Relaxed surfaces of HfRu2Zr2Pd2 (I4/mmm)

Miller indices refer to the conventional cell with roughly a = 3.3 Å, c = 21.9 Å. A slab's termination, or an adsorbate's site, needn't be the most stable one. Unless it was free, the lattice is the bulk crystal's, which may come from another functional.

A (001) slab (1 Hf, 2 Pd, 2 Ru and 2 Zr atoms), relaxed in RPBE:
7
Lattice="3.3424 0 0 0 3.3424 0 0 0 24.4481" pbc="T T F"
Pd 0 0 7.396
Zr 1.671 1.671 8.945
Ru 0 0 10.597
Hf 1.671 1.671 12.224
Ru 0 0 13.851
Zr 1.671 1.671 15.503
Pd 0 0 17.052

A (001) slab with H added as an adsorbate (1 H, 4 Hf, 8 Pd, 8 Ru and 8 Zr atoms), relaxed in RPBE with the first 16 atoms held:
29
Lattice="6.6847 0 0 0 6.6847 0 0 0 24.4481" pbc="T T F"
Pd 0 0 6.146
Pd 3.342 0 6.146
Pd 0 3.342 6.146
Pd 3.342 3.342 6.146
Zr 1.671 1.671 7.695
Zr 5.014 1.671 7.695
Zr 1.671 5.014 7.695
Zr 5.014 5.014 7.695
Ru 0 0 9.347
Ru 3.342 0 9.347
Ru 0 3.342 9.347
Ru 3.342 3.342 9.347
Hf 1.671 1.671 10.974
Hf 5.014 1.671 10.974
Hf 1.671 5.014 10.974
Hf 5.014 5.014 10.974
Ru 0.016 0 12.588
Ru 3.326 0 12.588
Ru 0.012 3.342 12.596
Ru 3.33 3.342 12.596
Zr 5.014 1.666 14.213
Zr 5.014 5.019 14.213
Zr 1.671 1.643 14.304
Zr 1.671 5.041 14.304
Pd 3.397 3.342 15.77
Pd 6.63 3.342 15.77
H 1.671 0 15.92
Pd 3.548 0 15.897
Pd 6.479 0 15.897

A (001) slab with H added as an adsorbate (1 H, 4 Hf, 8 Pd, 8 Ru and 8 Zr atoms), relaxed in RPBE with the first 16 atoms held:
29
Lattice="6.6847 0 0 0 6.6847 0 0 0 24.4481" pbc="T T F"
Pd 0 0 6.146
Pd 3.342 0 6.146
Pd 0 3.342 6.146
Pd 3.342 3.342 6.146
Zr 1.671 1.671 7.695
Zr 5.014 1.671 7.695
Zr 1.671 5.014 7.695
Zr 5.014 5.014 7.695
Ru 0 0 9.347
Ru 3.342 0 9.347
Ru 0 3.342 9.347
Ru 3.342 3.342 9.347
Hf 1.671 1.671 10.974
Hf 5.014 1.671 10.974
Hf 1.671 5.014 10.974
Hf 5.014 5.014 10.974
Ru 3.341 0.001 12.585
Ru 0 3.343 12.607
Ru 3.341 3.341 12.585
Ru 0 6.684 12.607
Zr 5.02 1.671 14.246
Zr 1.673 5.014 14.248
Zr 4.984 5.014 14.224
Zr 1.723 1.671 14.288
Pd 0.025 0.064 15.749
Pd 0.025 3.278 15.749
Pd 3.375 3.387 15.809
Pd 3.375 6.64 15.809
H 0.625 1.671 16.465

A (001) slab with H added as an adsorbate (1 H, 4 Hf, 8 Pd, 8 Ru and 8 Zr atoms), relaxed in RPBE with the first 16 atoms held:
29
Lattice="6.6847 0 0 0 6.6847 0 0 0 24.4481" pbc="T T F"
Pd 0 0 6.146
Pd 3.342 0 6.146
Pd 0 3.342 6.146
Pd 3.342 3.342 6.146
Zr 1.671 1.671 7.695
Zr 5.014 1.671 7.695
Zr 1.671 5.014 7.695
Zr 5.014 5.014 7.695
Ru 0 0 9.347
Ru 3.342 0 9.347
Ru 0 3.342 9.347
Ru 3.342 3.342 9.347
Hf 1.671 1.671 10.974
Hf 5.014 1.671 10.974
Hf 1.671 5.014 10.974
Hf 5.014 5.014 10.974
Ru 0 0 12.614
Ru 3.343 0 12.596
Ru 0 3.342 12.596
Ru 3.343 3.342 12.588
Zr 1.687 1.685 14.25
Zr 1.688 4.997 14.249
Zr 5 4.998 14.25
Zr 5 1.684 14.25
Pd 0.005 6.679 15.696
Pd 0.002 3.343 15.77
Pd 3.344 3.341 15.844
Pd 3.342 6.683 15.77
H 0.014 6.671 17.307

A (001) slab with OH added as an adsorbate (1 H, 4 Hf, 1 O, 8 Pd, 8 Ru and 8 Zr atoms), relaxed in RPBE with the first 16 atoms held:
30
Lattice="6.6847 0 0 0 6.6847 0 0 0 24.4481" pbc="T T F"
Pd 0 0 6.146
Pd 3.342 0 6.146
Pd 0 3.342 6.146
Pd 3.342 3.342 6.146
Zr 1.671 1.671 7.695
Zr 5.014 1.671 7.695
Zr 1.671 5.014 7.695
Zr 5.014 5.014 7.695
Ru 0 0 9.347
Ru 3.342 0 9.347
Ru 0 3.342 9.347
Ru 3.342 3.342 9.347
Hf 1.671 1.671 10.974
Hf 5.014 1.671 10.974
Hf 1.671 5.014 10.974
Hf 5.014 5.014 10.974
Ru 0.017 0.013 12.606
Ru 3.325 0.013 12.606
Ru 0.016 3.325 12.589
Ru 3.327 3.325 12.589
Zr 5.013 5 14.118
Zr 5.014 1.682 14.198
Zr 1.671 4.989 14.199
Zr 1.671 1.684 14.538
Pd 3.481 6.568 15.69
Pd 6.546 6.567 15.691
Pd 3.485 3.486 15.752
Pd 6.542 3.487 15.753
O 1.67 1.313 16.617
H 1.666 1.858 17.42

A (001) slab with OH added as an adsorbate (1 H, 4 Hf, 1 O, 8 Pd, 8 Ru and 8 Zr atoms), relaxed in RPBE with the first 16 atoms held:
30
Lattice="6.6847 0 0 0 6.6847 0 0 0 24.4481" pbc="T T F"
Pd 0 0 6.146
Pd 3.342 0 6.146
Pd 0 3.342 6.146
Pd 3.342 3.342 6.146
Zr 1.671 1.671 7.695
Zr 5.014 1.671 7.695
Zr 1.671 5.014 7.695
Zr 5.014 5.014 7.695
Ru 0 0 9.347
Ru 3.342 0 9.347
Ru 0 3.342 9.347
Ru 3.342 3.342 9.347
Hf 1.671 1.671 10.974
Hf 5.014 1.671 10.974
Hf 1.671 5.014 10.974
Hf 5.014 5.014 10.974
Ru 3.34 3.344 12.577
Ru 6.684 3.355 12.627
Ru 0 6.673 12.627
Ru 3.341 6.683 12.578
Zr 1.723 1.672 14.191
Zr 4.951 1.673 14.193
Zr 1.681 5.013 14.276
Zr 4.997 5.013 14.276
Pd 6.672 0.136 15.67
Pd 6.674 3.205 15.675
Pd 3.339 3.354 15.817
Pd 3.341 6.674 15.816
O 0.037 1.667 17.297
H 5.874 1.666 17.776
